Relaxed point defects in Cu2InAlS2Se2 (C2)

Each is one defect in a periodic cell, named by the atoms that it adds and removes. Nearby atoms may have rearranged, and its site needn't be the most stable one. Unless it was free, the lattice is the bulk crystal's, which may come from another functional.

One interstitial In atom (Al6Cu12In7S12Se12, charge +1), loosely relaxed in r2SCAN:
49
Lattice="-7.8709 -5.5459 3.9159 -7.8709 5.5459 3.9159 -7.8642 0 -7.8174" pbc="T T T"
Se -11.724 1.462 -5.764
Cu -11.235 -2.397 -4.494
S -13.669 -1.478 -4.039
In -7.815 -0.073 -4.03
Cu -11.935 -0.027 -3.901
S -13.797 4.073 -3.864
Cu -15.613 5.438 -3.919
S -10.053 -1.15 -3.115
Se -15.626 -3.972 -2.146
Se -11.704 1.532 -2.08
Cu -9.682 2.877 -2.094
Al -17.623 -2.715 -1.969
Cu -13.677 -2.552 -1.988
In -16.919 3.632 -2.048
Se -7.77 1.431 -1.895
Al -13.644 2.845 -1.923
Se -11.793 -4.099 -1.812
Se -15.522 1.319 -1.844
Al -9.797 -2.777 -1.63
S -9.865 4.066 -0.154
S -17.556 -1.452 -0.09
Cu -7.834 -0.148 -0.052
In -3.975 0.017 -0.081
S -5.962 -1.457 -0.012
S -13.794 -1.439 0.027
In -19.602 -0.057 -0.013
In -11.706 -0.063 -0.049
S -13.596 4.067 -0.015
Cu -11.732 5.348 -0.019
Cu -15.687 -0.195 0.065
S -9.66 -1.479 0.22
Se -7.797 1.512 1.734
Al -9.816 2.793 1.713
Se -11.756 -4.057 1.753
Se -15.716 1.482 1.821
Al -13.715 -2.714 1.913
Al -5.89 -2.721 1.858
Cu -13.746 2.903 1.941
Cu -5.815 2.94 1.939
Se -11.772 1.479 2.033
Se -7.8 -4.102 2.051
Cu -9.775 -2.704 2.101
S -9.731 4.287 3.388
Cu -11.732 -0.221 3.705
S -13.607 -1.47 3.846
In -7.865 -0.016 3.784
In -15.677 -0.072 3.879
S -9.883 -1.443 3.981
Se -11.741 1.497 5.674

One interstitial In atom (Al6Cu12In7S12Se12, charge +2, atomic moments summing to 0.7 μB), loosely relaxed in r2SCAN:
49
Lattice="-7.8709 -5.5459 3.9159 -7.8709 5.5459 3.9159 -7.8642 0 -7.8174" pbc="T T T"
Se -11.86 1.52 -5.595
Cu -11.843 -0.263 -3.972
S -13.952 4.11 -3.979
In -15.811 -0.064 -3.857
In -8.048 0.078 -3.874
S -9.968 -1.49 -3.799
S -13.738 -1.461 -3.724
Al -13.923 2.802 -2.151
Se -15.837 -4.046 -2.067
Se -11.904 1.448 -2.08
Al -17.776 -2.673 -1.865
Al -9.957 -2.715 -1.887
Cu -17.779 2.903 -1.867
Se -11.901 -4.063 -1.769
Cu -13.876 -2.661 -1.797
Se -15.835 1.457 -1.777
Cu -9.948 2.936 -1.82
Se -7.973 1.469 -1.724
S -13.758 4.28 -0.431
S -9.814 -1.491 0.032
Cu -15.811 -0.216 -0.035
In -11.9 -0.141 0.014
Cu -11.908 2.808 -0.006
Cu -11.779 5.399 0.008
S -17.691 -1.467 0.071
Cu -7.994 -0.155 0.057
In -19.743 -0.044 0.061
In -3.913 0.06 0.137
S -13.959 -1.483 0.152
S -9.9 4.124 0.194
S -6.044 -1.248 0.535
Se -15.923 1.354 1.842
Se -11.897 -4.127 1.872
Se -7.944 1.465 1.891
Cu -5.974 2.883 1.923
Al -13.852 -2.756 2.033
Cu -9.962 -2.635 2.026
Se -11.842 1.486 2.145
Al -9.827 2.873 2.113
In -14.055 3.24 2.082
Se -7.964 -4.027 2.187
Al -5.948 -2.742 2.232
S -13.721 -1.478 3.907
Cu -7.95 5.397 3.946
S -10.015 -1.462 4.014
In -15.682 0.013 4.045
S -9.813 4.098 4.006
Cu -11.881 -0.194 4.069
Se -11.874 1.48 5.8

S in place of one Cu atom (Al6Cu11In6S13Se12, charge +1), loosely relaxed in r2SCAN:
48
Lattice="-7.8709 -5.5459 3.9159 -7.8709 5.5459 3.9159 -7.8642 0 -7.8174" pbc="T T T"
Se -11.79 1.455 -5.713
S -13.728 -1.454 -3.924
In -7.847 -0.059 -3.918
In -15.73 0.052 -3.884
S -13.796 4.074 -3.874
Cu -11.958 -0.033 -3.78
S -10.091 -1.339 -3.601
Se -15.738 -4.14 -2.111
Al -17.686 -2.756 -1.959
Cu -13.817 -2.65 -1.957
Se -11.722 1.556 -2.028
Cu -9.705 2.945 -2.009
Al -13.736 2.814 -1.943
Se -11.847 -4.1 -1.814
Al -9.848 -2.808 -1.831
Se -7.845 1.433 -1.811
Se -15.654 1.474 -1.799
S -18.375 3.274 -1.804
S -17.513 -1.474 -0.074
Cu -15.632 -0.175 -0.061
S -9.744 -1.49 0.01
S -5.979 -1.474 0.019
Cu -7.865 -0.209 -0.003
In -3.912 -0.056 0.003
In -11.801 -0.049 -0.016
S -13.677 4.076 -0.029
S -9.908 4.098 -0.034
Cu -11.796 5.37 0.007
S -13.82 -1.51 0.05
In -19.573 -0.126 0.097
Se -11.783 -4.095 1.818
Se -15.742 1.453 1.792
Se -7.83 1.452 1.766
Al -9.809 2.783 1.814
Cu -13.788 2.901 1.943
Cu -5.865 2.917 1.94
Al -13.737 -2.747 1.965
Cu -9.838 -2.638 2.012
Al -6.002 -2.626 1.961
Se -7.869 -4.09 2.087
Se -11.799 1.477 2.074
S -9.694 4.134 3.613
Cu -11.76 -0.216 3.783
S -13.656 -1.455 3.874
In -15.718 -0.03 3.892
Cu -7.812 5.351 3.872
S -9.887 -1.452 3.989
Se -11.885 1.484 5.729

S in place of one Al atom (Al5Cu12In6S13Se12, charge +1), loosely relaxed in r2SCAN:
48
Lattice="-7.8709 -5.5459 3.9159 -7.8709 5.5459 3.9159 -7.8642 0 -7.8174" pbc="T T T"
Se -11.905 1.441 -5.694
S -13.682 -1.476 -3.961
Cu -11.819 -0.17 -3.953
S -9.926 -1.46 -3.875
In -7.869 -0.031 -3.906
S -13.859 4.085 -3.831
Se -15.699 -4.066 -2.139
Se -11.803 1.464 -2.091
Al -9.845 -2.721 -1.972
Cu -13.772 -2.632 -1.953
Al -13.781 2.802 -1.932
Cu -17.697 2.891 -1.926
Se -11.823 -4.07 -1.8
S -17.695 -2.683 -1.849
Se -15.744 1.43 -1.81
Se -7.869 1.472 -1.817
Cu -9.846 2.919 -1.83
S -9.74 -1.451 -0.083
Cu -7.859 -0.182 -0.045
In -19.66 -0.032 0.021
In -11.795 -0.028 0.006
In -3.932 -0.045 -0.018
S -13.691 4.086 -0.042
Cu -11.82 5.381 -0.006
S -13.847 -1.462 0.064
S -5.986 -1.468 0.058
Cu -15.725 -0.148 0.057
S -9.934 4.11 0.124
S -17.565 -1.388 0.241
Se -11.805 -4.085 1.814
Se -15.727 1.497 1.838
Se -7.867 1.46 1.787
Cu -9.818 -2.651 1.857
Al -5.882 -2.744 1.948
Al -13.763 -2.723 1.969
Al -9.83 2.822 1.994
Cu -13.762 2.949 1.958
Cu -5.936 2.905 1.97
Se -7.856 -4.092 2.085
Se -11.821 1.485 2.092
S -9.941 -1.438 3.723
S -13.679 -1.463 3.872
Cu -11.755 -0.176 3.856
In -15.733 -0.039 3.904
In -7.885 -0.044 3.886
S -9.747 4.066 3.91
Cu -7.867 5.371 3.915
Se -11.789 1.433 5.72

S in place of one In atom (Al6Cu12In5S13Se12, charge +1), loosely relaxed in r2SCAN:
48
Lattice="-7.8709 -5.5459 3.9159 -7.8709 5.5459 3.9159 -7.8642 0 -7.8174" pbc="T T T"
Se -11.808 1.429 -5.674
S -13.587 -1.546 -3.941
S -9.854 -1.492 -3.861
Cu -11.774 -0.27 -3.931
In -7.835 -0.006 -3.894
S -13.845 4.123 -3.857
Cu -15.737 5.409 -3.899
Se -15.724 -4.066 -2.077
Se -11.789 1.434 -2.119
Al -17.725 -2.728 -1.981
Cu -13.719 -2.608 -1.984
Cu -17.754 2.923 -1.951
Al -13.703 2.856 -1.98
Cu -9.838 2.915 -1.991
Al -9.804 -2.726 -1.941
Se -15.767 1.523 -1.916
Se -11.776 -4.081 -1.796
Se -7.892 1.45 -1.746
S -17.615 -1.468 -0.057
Cu -15.747 -0.132 -0.116
S -9.743 -1.47 -0.028
In -19.639 -0.007 -0.005
In -11.805 -0.04 0.001
In -3.968 -0.006 0.011
S -13.691 4.032 -0.027
S -9.938 4.037 0.044
Cu -11.819 5.34 -0.027
S -13.873 -1.47 0.06
S -5.997 -1.472 0.056
Cu -7.86 -0.133 0.111
Se -11.843 -4.113 1.789
Se -15.727 1.435 1.759
Se -7.84 1.531 1.915
Al -13.794 -2.739 1.968
Cu -9.898 -2.653 1.979
Al -5.909 -2.73 1.972
Cu -13.765 2.892 1.988
Al -9.912 2.86 1.996
Cu -5.851 2.92 1.98
Se -7.891 -4.086 2.08
Se -11.82 1.426 2.133
S -10.043 -1.574 3.936
S -13.742 -1.502 3.883
Cu -11.828 -0.253 3.943
In -15.77 -0.033 3.901
S -7.846 0.374 3.904
S -9.766 4.117 3.881
Se -11.809 1.443 5.692

Se in place of one Cu atom (Al6Cu11In6S12Se13, charge +1), relaxed in r2SCAN:
48
Lattice="-7.8709 -5.5459 3.9159 -7.8709 5.5459 3.9159 -7.8642 0 -7.8174" pbc="T T T"
Se -11.786 1.468 -5.685
S -13.693 -1.472 -3.936
In -15.707 0.017 -3.868
In -7.824 -0.04 -3.885
S -13.805 4.078 -3.856
Cu -15.689 5.365 -3.919
Cu -11.91 -0.063 -3.78
S -9.992 -1.304 -3.561
Se -15.728 -4.129 -2.091
Se -18.358 3.296 -2.059
Cu -13.782 -2.652 -1.957
Se -11.721 1.547 -2.034
Cu -9.729 2.95 -1.998
Al -17.68 -2.747 -1.949
Al -13.726 2.814 -1.93
Se -11.811 -4.085 -1.809
Al -9.815 -2.765 -1.827
Se -15.628 1.45 -1.786
Se -7.842 1.463 -1.793
S -17.532 -1.466 -0.064
S -13.828 -1.503 0.045
S -6.025 -1.481 0.009
Cu -15.653 -0.18 -0.036
Cu -7.891 -0.188 0.001
In -11.798 -0.063 -0.025
In -4.018 -0.003 0.019
S -13.663 4.081 -0.025
S -9.896 4.096 -0.016
Cu -11.784 5.367 -0.013
S -9.747 -1.496 0.054
In -19.586 -0.106 0.094
Se -11.801 -4.098 1.81
Se -7.815 1.447 1.796
Se -15.727 1.455 1.804
Al -9.805 2.741 1.796
Cu -13.773 2.898 1.936
Al -13.743 -2.733 1.96
Cu -9.862 -2.658 2.03
Al -6.019 -2.644 1.951
Cu -5.864 2.928 1.96
Se -7.895 -4.103 2.096
Se -11.792 1.461 2.07
S -9.734 4.192 3.562
Cu -11.766 -0.235 3.796
S -13.657 -1.473 3.875
In -15.705 -0.036 3.897
S -9.881 -1.46 3.992
Se -11.987 1.39 5.666

Se in place of one Al atom (Al5Cu12In6S12Se13, charge +1), relaxed in r2SCAN:
48
Lattice="-7.8709 -5.5459 3.9159 -7.8709 5.5459 3.9159 -7.8642 0 -7.8174" pbc="T T T"
Se -11.959 1.393 -5.698
S -13.688 -1.485 -3.951
S -9.921 -1.464 -3.876
Cu -11.82 -0.192 -3.928
In -7.857 -0.044 -3.897
S -13.84 4.066 -3.841
Se -15.628 -4.126 -2.146
Se -11.8 1.459 -2.093
Al -9.839 -2.717 -1.97
Se -17.728 -2.637 -1.911
Cu -13.756 -2.632 -1.941
Al -13.773 2.8 -1.932
Cu -17.699 2.89 -1.928
Se -11.812 -4.061 -1.782
Se -15.741 1.433 -1.805
Se -7.868 1.473 -1.819
Cu -9.848 2.908 -1.808
S -9.742 -1.444 -0.088
Cu -7.858 -0.182 -0.049
In -3.936 -0.068 -0.035
In -19.672 -0.011 0.039
In -11.798 -0.027 0.007
S -13.679 4.08 -0.041
Cu -11.816 5.382 0.001
S -13.851 -1.458 0.066
S -5.994 -1.474 0.061
Cu -15.717 -0.137 0.063
S -9.932 4.115 0.131
S -17.576 -1.35 0.292
Se -11.806 -4.082 1.82
Cu -9.819 -2.66 1.837
Se -15.721 1.505 1.844
Se -7.878 1.465 1.774
Al -13.766 -2.72 1.969
Al -5.888 -2.747 1.953
Al -9.836 2.822 1.994
Cu -5.95 2.909 1.959
Cu -13.764 2.952 1.96
Se -7.861 -4.095 2.095
Se -11.827 1.492 2.089
S -9.938 -1.394 3.678
S -13.682 -1.462 3.873
Cu -11.782 -0.162 3.853
In -15.734 -0.032 3.906
In -7.856 -0.014 3.88
S -9.744 4.061 3.909
Cu -7.85 5.341 3.897
Se -11.793 1.433 5.723

Se in place of one In atom (Al6Cu12In5S12Se13, charge +1), loosely relaxed in r2SCAN:
48
Lattice="-7.8709 -5.5459 3.9159 -7.8709 5.5459 3.9159 -7.8642 0 -7.8174" pbc="T T T"
Se -11.798 1.459 -5.722
S -13.546 -1.475 -3.954
S -9.861 -1.489 -3.864
Cu -11.716 -0.185 -3.93
In -7.834 -0.004 -3.911
S -13.856 4.102 -3.86
Se -15.706 -0.042 -3.816
Se -15.72 -4.052 -2.093
Se -11.795 1.461 -2.106
Al -17.711 -2.721 -1.961
Cu -13.731 -2.588 -1.999
Cu -17.735 2.933 -1.953
Al -13.731 2.853 -1.965
Cu -9.839 2.938 -1.985
Al -9.819 -2.734 -1.944
Se -11.797 -4.078 -1.803
Se -15.773 1.522 -1.815
Se -7.896 1.467 -1.783
S -17.616 -1.452 -0.057
Cu -15.739 -0.119 -0.057
S -9.751 -1.469 -0.044
S -5.992 -1.463 0.046
Cu -7.872 -0.142 0.035
In -19.665 -0.017 0.003
In -11.809 -0.04 -0.004
In -3.941 -0.026 -0.013
S -13.681 4.058 -0.029
Cu -11.789 5.35 -0.017
S -13.877 -1.462 0.058
S -9.922 4.039 0.058
Se -11.827 -4.09 1.794
Se -15.727 1.451 1.808
Al -5.917 -2.725 1.946
Se -7.841 1.429 1.864
Al -13.79 -2.73 1.966
Cu -9.893 -2.623 1.976
Al -9.86 2.813 1.986
Cu -13.767 2.91 1.973
Cu -5.922 2.888 1.977
Se -7.901 -4.06 2.104
Se -11.818 1.445 2.108
S -13.742 -1.503 3.896
S -10.056 -1.49 3.934
Cu -11.881 -0.198 3.918
In -15.77 -0.024 3.928
S -9.748 4.092 3.87
Cu -7.871 5.395 3.912
Se -11.823 1.466 5.713

Cu in place of one S atom (Al6Cu13In6S11Se12, charge +1), loosely relaxed in r2SCAN:
48
Lattice="-7.8709 -5.5459 3.9159 -7.8709 5.5459 3.9159 -7.8642 0 -7.8174" pbc="T T T"
Se -11.753 1.482 -5.674
Cu -14.318 3.712 -4.069
S -13.65 -1.462 -3.939
Cu -11.79 -0.164 -3.857
In -15.686 -0.045 -3.863
In -7.864 -0.026 -3.864
S -9.919 -1.45 -3.835
Se -15.699 -4.056 -2.059
Se -11.759 1.492 -2.066
Al -9.857 -2.753 -1.958
Cu -13.681 -2.631 -1.957
Cu -9.816 2.991 -2.01
Se -11.807 -4.145 -1.858
Al -17.669 -2.664 -1.928
Cu -17.746 2.867 -1.871
Se -15.723 1.513 -1.797
Se -7.86 1.513 -1.793
Al -13.713 2.836 -1.839
S -17.695 -1.38 -0.067
S -9.712 -1.454 -0.048
S -13.851 -1.445 0.015
In -20.067 -0.303 0.039
Cu -15.758 -0.169 0.026
Cu -7.83 -0.127 0.018
In -11.776 -0.029 0.027
In -3.923 0.009 0.005
Cu -0.291 0.04 -0.024
S -13.656 4.116 0.031
Cu -11.77 5.402 -0.004
S -5.96 -1.436 0.082
S -9.898 4.102 0.055
Cu -5.795 2.736 1.531
Se -11.762 -4.062 1.812
Se -15.715 1.501 1.808
Al -13.745 -2.718 1.9
Cu -9.82 -2.593 1.95
Se -7.811 1.554 1.889
Al -5.84 -2.722 1.972
Cu -13.743 2.92 2.01
Al -9.83 2.866 1.956
Se -7.843 -4.057 2.059
Se -11.767 1.49 2.124
S -13.619 -1.379 3.755
In -15.727 -0.018 3.875
S -9.745 4.034 3.94
S -9.887 -1.447 3.956
Cu -11.72 -0.093 3.958
Se -11.81 1.403 5.848

Cu in place of one S atom (Al6Cu13In6S11Se12, charge -1), loosely relaxed in r2SCAN:
48
Lattice="-7.8709 -5.5459 3.9159 -7.8709 5.5459 3.9159 -7.8642 0 -7.8174" pbc="T T T"
Se -11.734 1.442 -5.718
Cu -14.542 3.602 -4.026
S -13.656 -1.427 -3.932
S -9.908 -1.434 -3.814
Cu -11.776 -0.121 -3.799
In -15.694 0.018 -3.806
In -7.83 -0.049 -3.833
Se -11.81 -4.258 -2.051
Se -15.671 -4.046 -2.008
Al -9.913 -2.818 -1.973
Cu -13.6 -2.66 -1.971
Se -11.892 1.526 -2.023
Al -17.655 -2.69 -1.881
Cu -17.565 2.937 -1.896
Al -13.987 2.861 -1.891
Cu -9.879 2.933 -1.938
Se -7.874 1.521 -1.767
Se -15.825 1.276 -1.588
In -20.296 -0.491 -0.486
S -9.729 -1.463 -0.068
Cu -11.809 5.401 -0.121
S -17.808 -1.481 -0.013
S -13.848 -1.483 0.009
Cu -7.835 -0.121 0.031
In -11.794 -0.019 -0.005
In -3.864 -0.01 -0.032
S -5.955 -1.392 0.058
S -13.673 4.071 0.081
S -9.895 4.115 0.08
Cu -15.844 -0.364 0.169
Cu -5.553 3.098 1.707
Se -11.758 -4.085 1.759
Al -13.737 -2.737 1.883
Se -15.731 1.46 1.851
Al -5.798 -2.653 1.955
Cu -9.845 -2.565 1.956
Se -7.66 1.668 1.967
Cu -13.738 2.889 2.03
Al -9.752 2.865 1.966
Se -7.815 -3.976 2.052
Se -11.701 1.497 2.112
S -13.59 -1.356 3.673
Cu -8.078 -5.413 3.903
In -15.7 -0.03 3.932
S -9.631 4.088 3.908
S -9.876 -1.458 3.987
Cu -11.698 -0.067 3.993
Se -11.723 1.6 5.753

Cu in place of one S atom (Al6Cu13In6S11Se12, charge -3), loosely relaxed in r2SCAN:
48
Lattice="-7.8709 -5.5459 3.9159 -7.8709 5.5459 3.9159 -7.8642 0 -7.8174" pbc="T T T"
Cu -15.404 -5.302 -3.957
S -13.695 -1.418 -3.956
Cu -14.49 3.478 -4.044
Cu -11.781 -0.119 -3.931
In -7.814 -0.075 -3.889
S -9.898 -1.46 -3.801
In -15.725 0.055 -3.821
Se -11.843 -4.168 -1.961
Se -15.681 -3.974 -1.989
Se -11.766 1.363 -2
Al -13.797 2.666 -1.997
Al -17.789 -2.763 -1.924
Al -9.924 -2.786 -1.932
Cu -13.643 -2.57 -1.92
Cu -17.526 2.88 -1.872
Cu -9.893 2.998 -1.943
Se -7.928 1.51 -1.817
Se -15.743 1.21 -1.544
In -3.74 -0.538 -0.429
In -20.54 -0.276 -0.255
S -18.013 -1.514 -0.068
S -9.78 -1.471 -0.044
S -6.183 -1.395 0.025
S -13.667 4.012 -0.018
Cu -11.829 5.433 -0.036
S -13.973 -1.441 0.085
In -11.846 -0.064 0.104
Cu -7.975 -0.033 0.072
S -9.929 4.11 0.131
Cu -16.059 -0.428 0.207
Cu -5.73 2.589 1.567
Se -11.85 -3.989 1.772
Se -3.832 1.198 1.84
Se -15.804 1.408 1.849
Al -13.797 -2.724 1.93
Al -5.879 -2.605 1.884
Se -7.912 1.576 1.89
Se -7.907 -3.899 2.029
Cu -9.935 -2.522 2
Cu -13.82 2.874 2.003
Se -11.767 1.511 2.154
Al -9.918 3.148 2.265
S -13.673 -1.425 3.823
S -9.932 -1.425 4.014
Cu -11.804 -0.076 4.023
In -15.757 -0.023 3.982
S -8.817 3.964 4.106
Se -11.762 1.653 5.746

Cu in place of one S atom (Al6Cu13In6S11Se12, charge -2, atomic moments summing to 0.6 μB), loosely relaxed in r2SCAN:
48
Lattice="-7.8709 -5.5459 3.9159 -7.8709 5.5459 3.9159 -7.8642 0 -7.8174" pbc="T T T"
Cu -14.466 3.538 -4.065
S -13.692 -1.434 -3.956
Cu -15.498 -5.316 -3.895
Cu -11.806 -0.108 -3.945
In -15.733 0.013 -3.853
In -7.862 -0.048 -3.866
S -9.933 -1.447 -3.798
Se -11.849 -4.191 -1.962
Se -15.683 -3.965 -1.969
Se -11.817 1.427 -2.043
Al -17.784 -2.753 -1.941
Al -9.936 -2.784 -1.94
Cu -13.638 -2.58 -1.927
Al -13.856 2.708 -1.908
Cu -9.9 3.001 -1.944
Se -7.933 1.524 -1.802
Cu -17.593 2.84 -1.824
Se -15.753 1.227 -1.588
In -3.717 -0.512 -0.402
In -20.392 -0.32 -0.21
S -17.933 -1.496 -0.073
S -9.802 -1.463 -0.054
S -6.153 -1.407 0.038
S -13.695 4.052 -0.009
Cu -11.821 5.432 -0.027
S -13.939 -1.442 0.07
Cu -7.967 -0.066 0.053
In -11.847 -0.024 0.076
S -9.931 4.106 0.133
Cu -15.985 -0.387 0.201
Cu -5.749 2.621 1.56
Se -11.854 -4 1.773
Se -15.798 1.44 1.842
Al -13.792 -2.72 1.926
Al -5.893 -2.631 1.894
Se -3.847 1.237 1.851
Se -7.893 1.562 1.875
Se -7.899 -3.959 2.045
Cu -9.923 -2.552 1.971
Cu -13.803 2.883 2.008
Se -11.754 1.53 2.141
Al -9.886 3.128 2.256
S -13.67 -1.409 3.808
In -15.764 -0.028 3.947
S -9.933 -1.44 3.984
Cu -11.786 -0.078 3.977
S -8.812 3.873 4.155
Se -11.801 1.574 5.773

Cu in place of one S atom (Al6Cu13In6S11Se12, charge -4, atomic moments summing to 0.6 μB), loosely relaxed in r2SCAN:
48
Lattice="-7.8709 -5.5459 3.9159 -7.8709 5.5459 3.9159 -7.8642 0 -7.8174" pbc="T T T"
S -13.672 -1.413 -3.955
Cu -14.484 3.5 -4.036
Cu -15.408 -5.27 -3.935
Cu -11.787 -0.108 -3.941
In -7.804 -0.128 -3.895
S -9.965 -1.487 -3.813
In -15.724 0.031 -3.827
Se -15.688 -3.927 -1.984
Se -11.757 1.346 -2.015
Al -13.781 2.656 -2.005
Cu -9.896 2.996 -1.961
Se -11.853 -4.164 -1.942
Al -17.793 -2.753 -1.936
Al -9.937 -2.788 -1.949
Cu -13.646 -2.552 -1.914
Cu -17.521 2.883 -1.889
Se -7.92 1.544 -1.817
Se -15.738 1.211 -1.555
In -3.729 -0.549 -0.424
In -20.552 -0.255 -0.255
S -18.015 -1.497 -0.078
S -9.789 -1.467 -0.057
S -6.186 -1.386 0.02
Cu -7.985 -0.026 0.045
S -13.601 3.951 -0.032
Cu -11.842 5.439 -0.03
S -13.97 -1.432 0.094
In -11.847 -0.055 0.109
S -10.007 4.072 0.124
Cu -16.057 -0.407 0.224
Cu -5.74 2.585 1.598
Se -11.844 -4.005 1.769
Se -3.825 1.193 1.832
Al -13.782 -2.721 1.943
Al -5.893 -2.591 1.888
Se -15.817 1.419 1.872
Se -7.923 1.565 1.877
Se -7.908 -3.862 2.049
Cu -9.942 -2.524 1.987
Cu -13.822 2.863 2.006
Se -11.764 1.502 2.172
Al -9.915 3.142 2.25
S -13.585 -1.454 3.831
S -9.947 -1.42 4.004
In -15.752 -0.094 4.019
Cu -11.781 -0.057 4.047
S -8.808 3.978 4.096
Se -11.767 1.671 5.746

Cu in place of one Se atom (Al6Cu13In6S12Se11, charge +1), relaxed in r2SCAN:
48
Lattice="-7.8709 -5.5459 3.9159 -7.8709 5.5459 3.9159 -7.8642 0 -7.8174" pbc="T T T"
Se -11.807 1.471 -5.828
S -13.652 -1.478 -3.985
Cu -11.798 -0.131 -3.997
S -9.961 -1.487 -3.876
In -7.932 -0.028 -3.93
S -13.781 4.165 -3.863
Se -11.789 1.481 -2.154
Se -15.775 -4.068 -2.11
Al -9.882 -2.74 -1.972
Cu -13.925 -2.546 -1.987
Al -13.777 2.814 -2.038
Cu -17.749 2.873 -1.957
Cu -9.807 2.93 -2.016
Al -17.747 -2.642 -1.922
Se -15.74 1.466 -1.853
Se -7.855 1.462 -1.827
Cu -11.906 -3.953 -1.164
S -9.724 -1.448 -0.071
Cu -15.721 -0.216 -0.069
In -3.894 -0.047 -0.115
S -13.764 4.044 -0.086
S -13.795 -1.469 -0.019
S -5.961 -1.483 0.016
S -17.683 -1.378 -0.019
Cu -7.826 -0.164 0.004
In -11.751 0.035 -0.027
S -9.876 4.025 0.042
Cu -11.84 5.079 0.257
In -19.682 0.27 0.475
Se -11.76 -4.026 1.618
Se -15.77 1.444 1.768
Se -7.811 1.472 1.808
Al -5.855 -2.757 1.928
Al -13.78 -2.715 1.906
Cu -9.751 -2.577 1.937
Cu -13.773 2.901 1.917
Al -9.803 2.789 1.972
Cu -5.863 2.976 1.987
Se -7.858 -4.084 2.076
Se -11.797 1.456 2.134
S -13.663 -1.48 3.823
S -9.926 -1.46 3.938
In -7.863 -0.05 3.89
In -15.707 -0.028 3.89
S -9.726 4.058 3.868
Cu -7.849 5.343 3.872
Cu -11.793 -0.155 3.977
Se -11.809 1.387 5.868

Cu in place of one Se atom (Al6Cu13In6S12Se11, charge -1), loosely relaxed in r2SCAN:
48
Lattice="-7.8709 -5.5459 3.9159 -7.8709 5.5459 3.9159 -7.8642 0 -7.8174" pbc="T T T"
Se -11.79 1.469 -5.847
Cu -11.771 -0.101 -3.955
S -13.641 -1.438 -3.93
S -9.889 -1.377 -3.882
In -15.742 -0.084 -3.89
In -7.842 0.032 -3.942
S -13.906 4.075 -3.867
Cu -15.758 5.426 -3.846
Se -15.605 -3.986 -2.082
Se -11.851 1.508 -2.098
Al -13.891 2.802 -2.004
Al -17.662 -2.729 -1.949
Al -10.277 -2.451 -1.862
Cu -12.828 -2.234 -1.923
Cu -17.82 2.897 -1.916
Cu -9.871 2.97 -1.949
Se -15.834 1.438 -1.823
Se -7.819 1.527 -1.823
Se -19.692 1.339 -1.737
Cu -11.756 -4.153 -1.012
Cu -11.781 4.564 -0.71
In -3.938 0.005 -0.191
S -17.649 -1.481 -0.068
S -9.671 -1.241 0.021
Cu -15.811 -0.135 0.048
Cu -7.732 -0.07 0.007
S -13.807 3.917 0.006
S -5.957 -1.493 0.087
S -13.864 -1.306 0.052
In -11.769 0.091 0.087
S -9.803 3.994 0.154
In -19.698 -0.016 0.715
Se -11.809 -4.021 1.534
Se -16.103 1.545 1.835
Al -13.748 -2.623 1.902
Cu -9.843 -2.556 1.905
Se -7.832 1.479 1.883
Al -5.828 -2.76 2.017
Cu -5.87 2.967 1.956
Se -7.88 -4.036 2.097
Cu -14.001 2.808 2.051
Al -9.813 2.789 2.077
Se -11.849 1.521 2.24
S -13.68 -1.422 3.855
In -15.729 0.051 3.881
S -9.771 4.103 3.931
S -9.952 -1.474 3.953
Cu -11.79 -0.108 4.106

Cu in place of one Se atom (Al6Cu13In6S12Se11, charge -3), loosely relaxed in r2SCAN:
48
Lattice="-7.8709 -5.5459 3.9159 -7.8709 5.5459 3.9159 -7.8642 0 -7.8174" pbc="T T T"
Se -11.742 1.561 -5.459
S -13.703 -1.455 -3.992
In -7.797 0.011 -3.99
S -9.837 -1.396 -3.94
Cu -11.773 -0.21 -3.787
S -13.943 4.085 -3.809
Cu -15.865 5.348 -3.778
Se -15.609 -3.967 -2.085
Cu -12.761 -1.979 -1.986
Se -11.816 1.478 -2.009
Al -13.859 2.766 -1.992
Cu -17.849 2.899 -2.014
Cu -9.765 2.884 -2.001
Al -10.225 -2.377 -1.9
Se -7.741 1.458 -1.85
Al -17.667 -2.73 -1.843
Se -19.705 1.301 -1.78
Se -15.823 1.417 -1.848
Cu -11.767 -4 -1.303
Cu -11.822 4.874 -0.473
In -4.36 0.442 -0.145
S -17.568 -1.417 -0.014
S -9.619 -1.215 0.015
S -13.781 3.882 0.008
S -6.042 -1.652 0.138
S -13.84 -1.329 0.087
Cu -15.735 -0.091 0.069
Cu -7.667 -0.065 0.059
In -11.746 0.048 0.149
S -9.838 3.933 0.089
In -19.695 -0.022 0.678
Se -11.671 -4.039 1.04
Al -13.567 -2.801 1.861
Cu -9.837 -2.605 1.875
Se -16.093 1.54 1.855
Se -7.857 1.54 1.893
Al -5.897 -2.862 2.002
Cu -5.823 2.974 1.983
Se -7.923 -4.167 2.125
Cu -13.97 2.76 2.06
Al -9.855 2.882 2.122
Se -11.83 1.492 2.266
S -13.673 -1.514 3.821
In -7.929 -0.096 3.878
In -15.738 -0.029 3.859
S -9.954 4.198 3.914
S -9.965 -1.557 3.966
Cu -11.812 -0.178 4.097
